Relaxed crystal structures

K2AgInP2 (Ibam), relaxed in r2SCAN+rVV10:
{"group": "Ibam", "cell": {"a": 6.187, "b": 15.245, "c": 6.341}, "sites": [["In", "4a", 0, 0, 0.25], ["Ag", "4b", 0.5, 0, 0.25], ["P", "8j", 0.2318, 0.1009, 0], ["K", "8j", 0.228, 0.3243, 0]]}

Rb2AgInSb2 (Ibam), relaxed in r2SCAN+rVV10:
{"group": "Ibam", "cell": {"a": 6.832, "b": 16.813, "c": 6.923}, "sites": [["In", "4a", 0, 0, 0.25], ["Ag", "4b", 0.5, 0, 0.25], ["Sb", "8j", 0.243, 0.0986, 0], ["Rb", "8j", 0.2379, 0.3292, 0]]}

Rb2AgAlSb2 (Ibam), relaxed in r2SCAN+rVV10:
{"group": "Ibam", "cell": {"a": 6.734, "b": 16.677, "c": 6.696}, "sites": [["Al", "4a", 0, 0, 0.25], ["Ag", "4b", 0.5, 0, 0.25], ["Sb", "8j", 0.2225, 0.0939, 0], ["Rb", "8j", 0.2245, 0.328, 0]]}

Rb2AgAlSb2 (Ibam), relaxed in r2SCAN+rVV10:
{"group": "Ibam", "cell": {"a": 7.366, "b": 16.184, "c": 6.896}, "sites": [["Al", "4a", 0, 0, 0.25], ["Ag", "4d", 0.5, 0, 0], ["Sb", "8j", 0.2012, 0.0941, 0], ["Rb", "8j", 0.2312, 0.3303, 0]]}

Rb2AgGaAs2 (Ibam), relaxed in r2SCAN+rVV10:
{"group": "Ibam", "cell": {"a": 6.424, "b": 15.865, "c": 6.308}, "sites": [["Ga", "4a", 0, 0, 0.25], ["Ag", "4b", 0.5, 0, 0.25], ["As", "8j", 0.2139, 0.0912, 0], ["Rb", "8j", 0.2242, 0.3272, 0]]}

Cs2AgAlSb2 (Ibam), relaxed in r2SCAN+rVV10:
{"group": "Ibam", "cell": {"a": 6.83, "b": 17.495, "c": 6.74}, "sites": [["Al", "4a", 0, 0, 0.25], ["Ag", "4b", 0.5, 0, 0.25], ["Sb", "8j", 0.2226, 0.0876, 0], ["Cs", "8j", 0.2233, 0.3253, 0]]}

K2AgAlSb2 (Ibam), relaxed in r2SCAN:
{"group": "Ibam", "cell": {"a": 6.63, "b": 16.229, "c": 6.659}, "sites": [["Al", "4a", 0, 0, 0.25], ["Ag", "4b", 0.5, 0, 0.25], ["Sb", "8j", 0.2216, 0.0991, 0], ["K", "8j", 0.2247, 0.3301, 0]]}

K2AgAlSbAs (C2/m), relaxed in r2SCAN:
{"group": "I2/m", "cell": {"a": 6.449, "b": 6.484, "c": 15.918, "beta": 91.05}, "sites": [["Al", "4g", 0, 0.2352, 0], ["Ag", "4h", 0.5, 0.2301, 0], ["As", "4i", 0.2107, 0, 0.0944], ["Sb", "4i", 0.2783, 0, 0.5991], ["K", "4i", 0.2217, 0, 0.3292], ["K", "4i", 0.2781, 0, 0.8285]]}

K2AgGaAs2 (Ibam), relaxed in r2SCAN+rVV10:
{"group": "Ibam", "cell": {"a": 6.289, "b": 15.233, "c": 6.244}, "sites": [["Ga", "4a", 0, 0, 0.25], ["Ag", "4b", 0.5, 0, 0.25], ["As", "8j", 0.2145, 0.0975, 0], ["K", "8j", 0.2251, 0.3279, 0]]}

K4Ag2InAlAs4 (I222), relaxed in r2SCAN+rVV10:
{"group": "I222", "cell": {"a": 6.277, "b": 15.444, "c": 6.358}, "sites": [["Al", "2a", 0, 0, 0], ["In", "2c", 0, 0, 0.5], ["Ag", "2b", 0.5, 0, 0], ["Ag", "2d", 0, 0.5, 0], ["As", "8k", 0.2213, 0.1004, 0.2332], ["K", "8k", 0.2222, 0.3261, 0.2419]]}

K4Ag2InAlAs4 (C2/m), relaxed in r2SCAN+rVV10:
{"group": "C2/m", "cell": {"a": 16.69, "b": 6.334, "c": 12.582, "beta": 112.11}, "sites": [["Al", "4g", 0, 0.2497, 0], ["In", "4h", 0, 0.2501, 0.5], ["Ag", "8j", -0.0008, 0.2499, 0.2446], ["As", "4i", 0.0958, 0, 0.1525], ["As", "4i", 0.596, 0, 0.9433], ["As", "4i", 0.1047, 0, 0.6704], ["As", "4i", 0.6044, 0, 0.4342], ["K", "4i", 0.3252, 0, 0.2725], ["K", "4i", 0.8253, 0, 0.0484], ["K", "4i", 0.3272, 0, 0.7775], ["K", "4i", 0.827, 0, 0.5544]]}

K4Ag2InAlAs4 (C2/m), relaxed in r2SCAN:
{"group": "C2/m", "cell": {"a": 16.828, "b": 6.375, "c": 12.683, "beta": 112.13}, "sites": [["Al", "4g", 0, 0.2497, 0], ["In", "4h", 0, 0.2501, 0.5], ["Ag", "8j", -0.0006, 0.2497, 0.2433], ["As", "4i", 0.0952, 0, 0.1513], ["As", "4i", 0.5952, 0, 0.9437], ["As", "4i", 0.1033, 0, 0.6696], ["As", "4i", 0.6031, 0, 0.4339], ["K", "4i", 0.3266, 0, 0.273], ["K", "4i", 0.8263, 0, 0.049], ["K", "4i", 0.3277, 0, 0.7776], ["K", "4i", 0.8278, 0, 0.5548]]}

K8Ag4InAl3As8 (P222), relaxed in r2SCAN+rVV10:
{"group": "P222", "cell": {"a": 6.255, "b": 15.402, "c": 6.276}, "sites": [["Al", "1a", 0, 0, 0], ["In", "1d", 0, 0, 0.5], ["Ag", "1b", 0.5, 0, 0], ["Ag", "1f", 0.5, 0, 0.5], ["Al", "1h", 0.5, 0.5, 0.5], ["Al", "1e", 0.5, 0.5, 0], ["Ag", "1g", 0, 0.5, 0.5], ["Ag", "1c", 0, 0.5, 0], ["As", "4u", 0.2217, 0.1015, 0.2335], ["As", "4u", 0.7113, 0.5961, 0.7496], ["K", "4u", 0.219, 0.3279, 0.2479], ["K", "4u", 0.7217, 0.824, 0.7431]]}

K8Ag4InAl3As8 (Pccm), relaxed in r2SCAN+rVV10:
{"group": "Pccm", "cell": {"a": 12.521, "b": 15.404, "c": 6.266}, "sites": [["Al", "2e", 0, 0, 0.25], ["In", "2f", 0.5, 0, 0.25], ["Ag", "4i", 0.2445, 0, 0.25], ["Al", "4j", 0.2493, 0.5, 0.25], ["Ag", "2g", 0, 0.5, 0.25], ["Ag", "2h", 0.5, 0.5, 0.25], ["As", "4q", 0.1047, 0.0972, 0], ["As", "4q", 0.6183, 0.1056, 0], ["As", "4q", 0.1438, 0.5963, 0], ["As", "4q", 0.3552, 0.4042, 0], ["K", "4q", 0.1097, 0.3271, 0], ["K", "4q", 0.6095, 0.3288, 0], ["K", "4q", 0.1363, 0.8239, 0], ["K", "4q", 0.3589, 0.1762, 0]]}

K8Ag4InAl3As8 (P-42m), relaxed in r2SCAN+rVV10:
{"group": "P-42m", "cell": {"a": 6.143, "c": 15.837}, "sites": [["K", "4n", 0.2428, 0.2428, 0.177], ["K", "4n", 0.2521, 0.2521, 0.6742], ["Ag", "2e", 0.5, 0, 0], ["Ag", "2f", 0.5, 0, 0.5], ["In", "1a", 0, 0, 0], ["Al", "1b", 0.5, 0.5, 0.5], ["Al", "1c", 0, 0, 0.5], ["Al", "1d", 0.5, 0.5, 0], ["As", "4n", 0.2493, 0.2493, 0.4019], ["As", "4n", 0.2646, 0.2646, 0.8978]]}
